Relaxed structures: Pd(111) on BeAl2O4(100) (olivine structure)

The metal film is strained to fit the substrate, and the learned potential PET-MAD placed it. DFT then relaxed the substrate's upper half and the film's two nearest planes, with the rest of the film rigid.

The substrate's slab alone (24 Al, 12 Be and 48 O atoms), relaxed in r2SCAN+rVV10:
84
Lattice="-5.464 4.4155 0 -5.464 -8.831 0 0 0 27.9189" pbc="T T F"
O -8.115 -5.5 5.5
O -5.548 -5.501 5.5
Al -9.563 -4.686 5.519
Al -4.099 -4.686 5.519
O -8.115 -1.085 5.5
O -5.548 -1.085 5.5
O -2.651 -1.085 5.5
Al -4.099 -0.271 5.519
O -5.548 3.33 5.5
Be -6.831 -4.747 6.069
Be -6.831 -0.331 6.069
Be -1.367 -0.331 6.069
O -6.831 -7.661 6.333
O -6.831 -3.246 6.333
O -6.831 1.17 6.333
O -9.563 -3.266 6.449
O -4.099 -3.266 6.449
O -4.099 1.15 6.449
Al -8.128 -6.652 7.04
Al -5.534 -6.652 7.04
Al -8.128 -2.237 7.04
Al -5.534 -2.237 7.04
Al -2.664 -2.237 7.04
Al -5.534 2.179 7.04
O -6.831 -5.509 7.7
O -6.831 -1.093 7.7
O -1.367 -1.093 7.7
O -4.099 -5.653 7.851
O -4.099 -1.238 7.851
O -4.099 3.178 7.851
Be -9.563 -4.114 8.078
Be -4.099 -4.114 8.078
Be -4.099 0.302 8.078
O -5.369 -7.742 8.639
O -8.293 -3.327 8.639
O -5.369 -3.327 8.639
O -2.829 -3.327 8.639
O -5.369 1.089 8.639
O -2.829 1.089 8.639
Al -6.83 -4.392 9.202
Al -6.83 0.024 9.202
Al -1.366 0.024 9.202
Al -4.099 -6.605 9.655
Al -4.099 -2.189 9.655
Al -4.099 2.226 9.655
O -8.101 -5.536 10.2
O -5.561 -5.537 10.2
O -8.101 -1.121 10.2
O -5.561 -1.121 10.2
O -2.637 -1.121 10.2
O -5.561 3.295 10.2
Be -6.831 -6.324 10.757
Be -6.831 -1.909 10.757
Be -1.367 -1.909 10.757
O -6.831 -3.447 10.988
O -6.831 0.968 10.988
O -1.367 0.968 10.988
O -9.563 -3.306 11.143
O -4.099 -3.306 11.143
O -4.099 1.109 11.143
Al -10.861 -4.448 11.8
Al -8.264 -4.448 11.8
Al -5.397 -4.448 11.8
Al -2.8 -4.448 11.8
Al -5.397 -0.033 11.8
Al -2.8 -0.033 11.8
O -6.831 -5.476 12.392
O -6.831 -1.06 12.392
O -1.367 -1.06 12.392
O -9.563 -5.458 12.506
O -4.099 -5.458 12.506
O -4.099 -1.042 12.506
Be -9.563 -2.543 12.776
Be -4.099 -2.543 12.776
Be -4.099 1.873 12.776
O -5.383 -7.712 13.341
Al -6.831 -6.898 13.319
O -8.279 -3.297 13.341
O -5.383 -3.296 13.341
O -2.815 -3.296 13.341
Al -6.831 -2.482 13.319
O -5.383 1.119 13.341
O -2.815 1.119 13.341
Al -6.831 1.933 13.319

The strained film alone (44 Pd atoms), relaxed in r2SCAN+rVV10:
44
Lattice="-5.464 4.4155 0 -5.464 -8.831 0 0 0 27.9189" pbc="T T F"
Pd -5.464 -6.502 15.626
Pd -7.947 -5.699 15.626
Pd -3.477 -4.495 15.626
Pd -5.96 -3.692 15.626
Pd -8.444 -2.889 15.626
Pd -3.973 -1.685 15.626
Pd -6.457 -0.882 15.626
Pd -1.986 0.322 15.626
Pd -4.47 1.125 15.626
Pd -6.954 1.928 15.626
Pd -4.967 3.935 15.626
Pd -5.877 -7.924 17.863
Pd -3.89 -5.917 17.863
Pd -6.374 -5.114 17.863
Pd -8.857 -4.311 17.863
Pd -4.387 -3.107 17.863
Pd -6.87 -2.304 17.863
Pd -2.4 -1.1 17.863
Pd -4.883 -0.297 17.863
Pd -7.367 0.506 17.863
Pd -2.897 1.71 17.863
Pd -5.38 2.513 17.863
Pd -6.804 -6.573 20.08
Pd -4.817 -4.566 20.08
Pd -7.301 -3.764 20.08
Pd -9.784 -2.961 20.08
Pd -2.83 -2.559 20.08
Pd -5.314 -1.757 20.08
Pd -7.797 -0.954 20.08
Pd -0.843 -0.552 20.08
Pd -3.327 0.25 20.08
Pd -5.81 1.053 20.08
Pd -3.824 3.06 20.08
Pd -5.314 -6.172 22.327
Pd -7.797 -5.369 22.327
Pd -10.281 -4.566 22.327
Pd -3.327 -4.165 22.327
Pd -5.81 -3.362 22.327
Pd -8.294 -2.559 22.327
Pd -1.34 -2.158 22.327
Pd -3.823 -1.355 22.327
Pd -6.307 -0.552 22.327
Pd -1.837 0.652 22.327
Pd -4.32 1.455 22.327
